Relaxed crystal structures

BaNiO2 (Cmcm), relaxed in r2SCAN+rVV10:
{"group": "Cmcm", "cell": {"a": 4.084, "b": 16.324, "c": 3.762}, "sites": [["Ba", "4c", 0, 0.3373, 0.25], ["Ni", "4c", 0, 0.0629, 0.25], ["O", "4c", 0, 0.1762, 0.25], ["O", "4c", 0, 0.9497, 0.25]]}

BaNiO2 (Pnma), relaxed in r2SCAN+rVV10:
{"group": "Pbnm", "cell": {"a": 5.407, "b": 9.56, "c": 4.751}, "sites": [["Ba", "4c", 0.0053, 0.3256, 0.25], ["Ni", "4a", 0, 0, 0], ["O", "4c", -0.0135, 0.8495, 0.25], ["O", "4c", 0.2365, 0.0699, 0.25]]}
